Relaxed surfaces of Fe3Te4 (Fd-3m)

Miller indices refer to the conventional cell with roughly a = 11.2 Å. A slab's termination, or an adsorbate's site, needn't be the most stable one. Unless it was free, the lattice is the bulk crystal's, which may come from another functional.

A (111) slab (24 Fe and 32 Te atoms, net moment 27 μB), relaxed in r2SCAN with the first 22 atoms held:
56
Lattice="7.931 0 0 0 13.7369 0 0 0 27.2112" pbc="T T F"
Te 0.088 2.239 12.023
Te 3.878 2.239 12.023
Te 5.948 5.825 12.023
Te 4.053 9.107 12.023
Te 7.843 9.107 12.023
Te 1.983 12.694 12.023
Te 1.983 5.724 12.094
Te 5.948 12.592 12.094
Fe 0 0 13.606
Fe 3.965 0 13.606
Fe 1.983 3.434 13.606
Fe 0 6.868 13.606
Fe 3.965 6.868 13.606
Fe 5.948 10.303 13.606
Te 1.983 1.145 15.117
Te 5.948 8.013 15.117
Te 5.948 1.043 15.189
Te 0.088 4.63 15.189
Te 3.878 4.63 15.189
Te 1.983 7.912 15.189
Te 4.053 11.498 15.189
Te 7.843 11.498 15.189
Te 3.95 6.885 8.396
Te 1.857 3.372 8.506
Te 0.038 7.016 8.502
Te 6.029 10.303 8.467
Te 3.789 13.645 8.544
Te 0 0.048 8.59
Te 6.119 3.267 8.596
Te 1.852 10.461 8.668
Fe 3.908 2.265 9.429
Fe 6.015 5.717 9.422
Fe 3.925 9.282 9.401
Fe 1.962 5.69 9.526
Fe 5.92 12.633 9.53
Fe 6.089 8.154 10.137
Fe 1.791 1.026 10.165
Fe 5.945 3.428 11.108
Fe 1.982 10.306 11.14
Fe 5.947 3.431 16.071
Fe 1.979 10.308 16.104
Fe 5.756 12.711 17.046
Fe 2.124 5.583 17.074
Fe 1.954 1.104 17.682
Fe 5.927 8.047 17.685
Fe 7.89 4.455 17.81
Fe 2.05 8.02 17.789
Fe 7.873 11.472 17.782
Te 5.817 3.276 18.543
Te 2.154 10.469 18.615
Te 3.965 13.689 18.621
Te 7.754 0.092 18.667
Te 2.064 3.434 18.745
Te 4.004 6.721 18.709
Te 5.823 10.365 18.705
Te 7.916 6.852 18.815

A (111) slab (12 Fe and 16 Te atoms, net moment 13.7 μB), relaxed in r2SCAN with the first 11 atoms held:
28
Lattice="7.931 0 0 -3.9655 6.8684 0 0 0 26.4018" pbc="T T F"
Te 1.983 3.434 11.879
Te 4.053 0.051 11.951
Te 7.843 0.051 11.951
Te 5.948 3.333 11.951
Fe -1.983 5.724 12.796
Fe 5.948 1.145 13.606
Fe 1.983 3.434 14.415
Te -0.088 2.239 15.26
Te 4.053 2.239 15.26
Te -1.983 5.724 15.332
Te 1.983 5.825 15.26
Fe -1.983 5.724 7.798
Te 1.983 1.129 8.582
Te -0.014 4.587 8.582
Te 3.979 4.587 8.582
Te 5.948 1.145 8.659
Fe 1.983 3.434 9.426
Fe -0.109 2.226 10.259
Fe 4.075 2.226 10.259
Fe 1.983 5.85 10.259
Fe 1.983 3.434 17.048
Fe -1.983 3.463 16.955
Fe -3.94 6.854 16.955
Fe -0.025 6.854 16.955
Te 5.948 1.145 18.394
Te 1.983 1.157 18.355
Te 0.01 4.573 18.355
Te 3.955 4.573 18.355

A (210) slab (30 Fe and 40 Te atoms, net moment 33 μB), relaxed in r2SCAN with the first 23 atoms held:
70
Lattice="11.2161 0 0 -5.608 12.54 0 0 0 26.7443" pbc="T T F"
Te 0.062 2.536 11.003
Fe 4.206 6.897 11.547
Te 8.474 5.099 12.146
Te 0.062 11.258 12.09
Te 2.742 4.933 12.202
Fe 0 5.016 12.174
Fe 2.804 11.286 12.174
Te 5.546 11.314 12.257
Fe 7.01 3.135 12.801
Te -0.062 7.496 13.344
Fe 0 1.254 13.428
Te 2.742 1.337 13.4
Fe -2.804 7.524 13.428
Te 8.474 1.171 13.456
Te 5.67 7.552 13.511
Fe -1.402 11.913 14.055
Te 0.062 3.734 14.598
Fe 2.804 3.762 14.682
Te -2.866 9.949 14.71
Fe 5.608 10.032 14.682
Te 2.866 10.115 14.654
Te 5.546 3.79 14.765
Fe 1.402 8.151 15.309
Te 5.796 1.428 7.001
Te 3.024 7.556 7.071
Te 7.295 8.597 8.149
Te 4.768 10.994 8.223
Te 8.619 4.099 8.322
Te 2.388 3.873 8.519
Fe 2.564 9.655 8.495
Te -0.024 10.024 8.494
Fe 6.1 3.515 8.596
Fe 4.057 1.974 8.72
Fe 4.725 8.414 8.844
Fe 2.76 6.372 9.39
Fe -0.055 12.525 9.494
Te 5.552 5.967 9.637
Fe 8.255 6.392 9.703
Te -2.819 12.471 9.664
Te 8.304 0.181 9.833
Te 0.012 6.43 9.816
Fe -4.467 10.529 9.992
Fe 8.541 2.73 10.59
Fe 2.725 2.489 10.842
Te 5.539 2.374 10.924
Fe -0.062 8.854 10.952
Te 2.766 8.861 10.987
Te -2.754 8.715 11.081
Te 2.905 6.209 15.674
Te -5.522 12.495 15.84
Te 5.768 0.067 15.862
Fe 8.533 0.088 16.076
Fe 5.604 6.292 16.097
Te -2.849 6.525 16.153
Fe -2.819 12.154 16.289
Fe -1.26 4.51 16.692
Te 3.015 2.143 17.005
Fe -2.121 8.997 17.036
Fe 2.713 9.484 17.143
Fe 5.735 2.525 17.221
Te 8.408 2.576 17.164
Te 5.242 8.828 17.204
Fe 2.761 4.597 17.657
Te 0.354 8.433 17.686
Fe -0.103 11.041 18.001
Te 5.264 4.877 18.451
Te 0.425 4.835 18.572
Te -2.638 10.934 18.634
Te 2.66 11.683 18.61
Te 5.993 0.737 19.375

A (211) slab (30 Fe and 40 Te atoms, net moment 34.1 μB), relaxed in r2SCAN with the first 22 atoms held:
70
Lattice="7.931 0 0 0 19.4269 0 0 0 25.809" pbc="T T F"
Te 5.948 1.655 10.717
Te 0.088 8.13 11.709
Te 3.878 8.13 11.709
Fe 0 3.238 11.76
Fe 3.965 3.238 11.76
Te 4.053 17.772 11.811
Te 7.843 17.772 11.811
Te 1.983 4.821 12.803
Fe 5.948 0 12.904
Te 5.948 4.749 12.904
Fe 5.948 7.285 12.904
Fe 1.983 9.713 12.904
Fe 5.948 12.142 12.904
Te 5.948 14.678 12.904
Te 1.983 14.606 13.006
Te 4.053 1.655 13.998
Te 7.843 1.655 13.998
Fe 0 16.189 14.049
Fe 3.965 16.189 14.049
Te 0.088 11.296 14.1
Te 3.878 11.296 14.1
Te 5.948 17.772 15.092
Te 3.153 2.156 7.28
Te 1.922 18.108 7.973
Te 5.835 8.482 8.135
Te 5.727 18.072 8.243
Te 2.008 8.227 8.363
Te 3.769 12.616 8.628
Fe 3.81 0.385 9.058
Fe 2.276 3.492 9.218
Te 3.745 15.437 9.228
Fe 7.847 17.2 9.238
Te 7.834 14.574 9.271
Te 0.039 4.844 9.501
Fe 7.876 9.439 9.477
Fe 3.9 9.77 9.535
Te 4.278 5.018 9.633
Fe 5.999 6.982 10.308
Fe 5.519 13.777 10.298
Fe 2.056 6.34 10.464
Fe 2.083 13.734 10.475
Fe 5.897 16.28 10.465
Fe 2.037 18.536 10.476
Te 6.071 11.191 10.559
Te 1.783 11.164 10.695
Te 2.012 1.581 10.922
Te 2.012 17.846 14.887
Te 1.783 8.263 15.114
Te 6.071 8.236 15.25
Fe 2.037 0.891 15.333
Fe 5.897 3.147 15.344
Fe 2.083 5.693 15.334
Fe 2.056 13.087 15.345
Fe 5.519 5.65 15.511
Fe 5.999 12.445 15.501
Te 4.278 14.409 16.176
Fe 3.9 9.657 16.274
Fe 7.876 9.987 16.332
Te 0.039 14.582 16.307
Te 7.834 4.852 16.538
Fe 7.847 2.227 16.571
Te 3.745 3.99 16.581
Fe 2.276 15.935 16.591
Fe 3.81 19.042 16.751
Te 3.769 6.811 17.18
Te 2.008 11.2 17.446
Te 5.727 1.355 17.566
Te 5.835 10.944 17.674
Te 1.922 1.319 17.836
Te 3.153 17.271 18.529
